Relaxed structures from a DFT study of InMe3 adsorbed on bare hexagonal La2O3(0001)

They can include metastable forms and reference structures, such as a clean host or a free molecule. Learned potentials proposed many of the starting structures, and made any amorphous part.

A slab (C3H9InLa36O54), relaxed in r2SCAN+rVV10 with the first 45 atoms held:
103
Lattice="11.7859 0 0 -5.893 10.2069 0 0 0 31" pbc="T T F"
O 1.963 1.134 5
O 5.891 1.134 5
O 9.82 1.134 5
O -0.001 4.536 5
O 3.927 4.536 5
O 7.856 4.536 5
O -1.966 7.938 5
O 1.963 7.938 5
O 5.891 7.938 5
La -0.001 2.267 5.603
La 3.928 2.267 5.603
La 7.856 2.267 5.603
La -1.965 5.67 5.603
La 1.963 5.67 5.603
La 5.892 5.67 5.603
La -3.93 9.072 5.603
La -0.001 9.072 5.603
La 3.928 9.072 5.603
O 3.926 0 7.106
O 7.855 0 7.106
O 11.784 0 7.106
O 1.962 3.402 7.106
O 5.891 3.402 7.106
O 9.819 3.402 7.106
O -0.002 6.805 7.106
O 3.926 6.805 7.106
O 7.855 6.805 7.106
La 1.96 1.131 8.585
La 5.888 1.131 8.585
La 9.817 1.131 8.585
La -0.005 4.533 8.585
La 3.924 4.533 8.585
La 7.853 4.533 8.585
La -1.969 7.936 8.585
La 1.96 7.936 8.585
La 5.888 7.936 8.585
O -0.004 2.265 9.241
O 3.924 2.265 9.241
O 7.853 2.265 9.241
O -1.968 5.668 9.241
O 1.96 5.668 9.241
O 5.889 5.668 9.241
O -3.933 9.07 9.241
O -0.004 9.07 9.241
O 3.924 9.07 9.241
O 1.963 1.129 11.021
O 5.888 1.127 11.039
O 9.814 1.129 11.021
O -0.005 4.537 11.021
O 3.916 4.528 11.022
O 7.861 4.528 11.022
O -1.966 7.938 11.038
O 1.957 7.937 11.039
O 5.889 7.945 11.022
La -0.005 2.265 11.7
La 3.916 2.268 11.682
La 7.861 2.267 11.682
La -1.967 5.66 11.682
La 1.958 5.659 11.682
La 5.889 5.667 11.673
La -3.939 9.075 11.682
La -0.004 9.069 11.676
La 3.931 9.075 11.682
O 5.889 3.429 13.143
O 3.95 6.786 13.143
O 7.827 6.787 13.143
O -0.004 0.021 13.165
O 3.907 0.006 13.174
O 7.87 0.007 13.173
O -1.947 3.387 13.164
O 1.938 3.387 13.164
O -0.004 6.782 13.173
La 5.889 1.128 14.642
La 3.939 4.542 14.643
La 7.838 4.541 14.643
La -1.966 7.937 14.642
La 1.957 7.937 14.642
La 5.889 7.918 14.644
La 2.008 1.103 14.696
La 9.769 1.103 14.696
La -0.004 4.589 14.694
O 3.949 2.276 15.227
O 7.829 2.275 15.227
O -1.99 5.683 15.227
O 1.982 5.683 15.227
O -3.93 9.043 15.229
O 3.921 9.043 15.228
O -0.004 9.069 15.239
O -0.004 2.265 15.313
O 5.889 5.667 15.276
H 1.87 0.157 17.475
H 9.91 0.154 17.474
H 2.762 1.704 17.471
H 9.017 1.701 17.473
In -0.004 2.267 17.524
H -0.899 4.944 17.47
H 0.887 4.946 17.47
C 1.882 1.181 17.86
C 9.898 1.179 17.86
C -0.006 4.444 17.858
H 2.023 1.103 18.94
H 9.758 1.099 18.941
H -0.006 4.606 18.938

The free adsorbate (C3H9In), relaxed in r2SCAN+rVV10:
13
C3H9In
In 0 0.011 -0.033
C -0.001 2.18 -0.057
H -0.014 2.55 0.971
H -0.884 2.57 -0.562
H 0.893 2.571 -0.542
C 1.872 -1.084 0.008
H 2.089 -1.387 1.035
H 2.703 -0.475 -0.347
H 1.807 -1.989 -0.596
C -1.871 -1.087 0.013
H -2.089 -1.382 1.042
H -2.702 -0.482 -0.348
H -1.803 -1.996 -0.584
